Relaxed crystal structures

Li2AcCu9 (P4/mbm), relaxed in r2SCAN:
{"group": "P4/mbm", "cell": {"a": 8.339, "c": 5.01}, "sites": [["Li", "4g", 0.1112, 0.6112, 0], ["Ac", "2a", 0, 0, 0], ["Cu", "2c", 0, 0.5, 0.5], ["Cu", "8j", 0.0666, 0.7837, 0.5], ["Cu", "8k", 0.3215, 0.8215, 0.2475]]}

Li2AcCu9 (R-3m), relaxed in r2SCAN:
{"group": "R-3m", "cell": {"a": 5.097, "c": 23.827}, "sites": [["Ac", "3a", 0, 0, 0], ["Li", "6c", 0, 0, 0.151], ["Cu", "3b", 0, 0, 0.5], ["Cu", "6c", 0, 0, 0.3325], ["Cu", "18h", 0.5008, 0.4992, 0.0861]]}

Li2Cu3Zn (R-3m), relaxed in r2SCAN:
{"group": "R-3m", "cell": {"a": 4.869, "c": 12.057}, "sites": [["Li", "6c", 0, 0, 0.3779], ["Cu", "9d", 0.5, 0, 0.5], ["Zn", "3a", 0, 0, 0]]}

Li2LaCu9 (P4/mbm), relaxed in r2SCAN:
{"group": "P4/mbm", "cell": {"a": 8.268, "c": 4.949}, "sites": [["Li", "4g", 0.1125, 0.6125, 0], ["La", "2a", 0, 0, 0], ["Cu", "2c", 0, 0.5, 0.5], ["Cu", "8j", 0.0649, 0.7869, 0.5], ["Cu", "8k", 0.3208, 0.8208, 0.2457]]}

Li3YCu8 (P3m1), relaxed in r2SCAN:
{"group": "P3m1", "cell": {"a": 4.913, "c": 8.127}, "sites": [["Li", "1a", 0, 0, 0], ["Li", "1a", 0, 0, 0.3431], ["Li", "1b", "1/3", "2/3", 0.4357], ["Y", "1b", "1/3", "2/3", 0.8342], ["Cu", "1c", "2/3", "1/3", 0.3996], ["Cu", "1c", "2/3", "1/3", 0.901], ["Cu", "3d", 0.5, 0.5, 0.1526], ["Cu", "3d", 0.8354, 0.1646, 0.6413]]}

Li3YCu8 (R3m), relaxed in r2SCAN:
{"group": "R3m", "cell": {"a": 4.943, "c": 24.037}, "sites": [["Y", "3a", 0, 0, 0.1856], ["Li", "3a", 0, 0, 0.3164], ["Li", "3a", 0, 0, 0.6822], ["Li", "3a", 0, 0, 0.7967], ["Cu", "3a", 0, 0, 0.9985], ["Cu", "3a", 0, 0, 0.4969], ["Cu", "9b", 0.5002, 0.4998, 0.2502], ["Cu", "9b", 0.5011, 0.4989, 0.7464]]}

Cu4AuZn (P21/m), relaxed in r2SCAN:
{"group": "P2_1/m", "cell": {"a": 4.568, "b": 4.274, "c": 7.869, "beta": 90.37}, "sites": [["Cu", "2e", 0.159, 0.25, 0.0013], ["Cu", "2e", 0.1678, 0.25, 0.3394], ["Cu", "2e", 0.6611, 0.25, 0.5066], ["Cu", "2e", 0.6846, 0.25, 0.8271], ["Au", "2e", 0.6614, 0.25, 0.1669], ["Zn", "2e", 0.1615, 0.25, 0.6585]]}

Cu4AuZn (C2/m), relaxed in r2SCAN:
{"group": "C2/m", "cell": {"a": 8.374, "b": 3.667, "c": 5.303, "beta": 108.8}, "sites": [["Au", "2a", 0, 0, 0], ["Zn", "2c", 0, 0, 0.5], ["Cu", "4i", 0.3328, 0, 0.1756], ["Cu", "4i", 0.3265, 0, 0.6572]]}

Li2LaCu9 (R-3m), relaxed in r2SCAN:
{"group": "R-3m", "cell": {"a": 5.012, "c": 23.954}, "sites": [["La", "3a", 0, 0, 0], ["Li", "6c", 0, 0, 0.1504], ["Cu", "3b", 0, 0, 0.5], ["Cu", "6c", 0, 0, 0.3326], ["Cu", "18h", 0.5006, 0.4994, 0.0856]]}
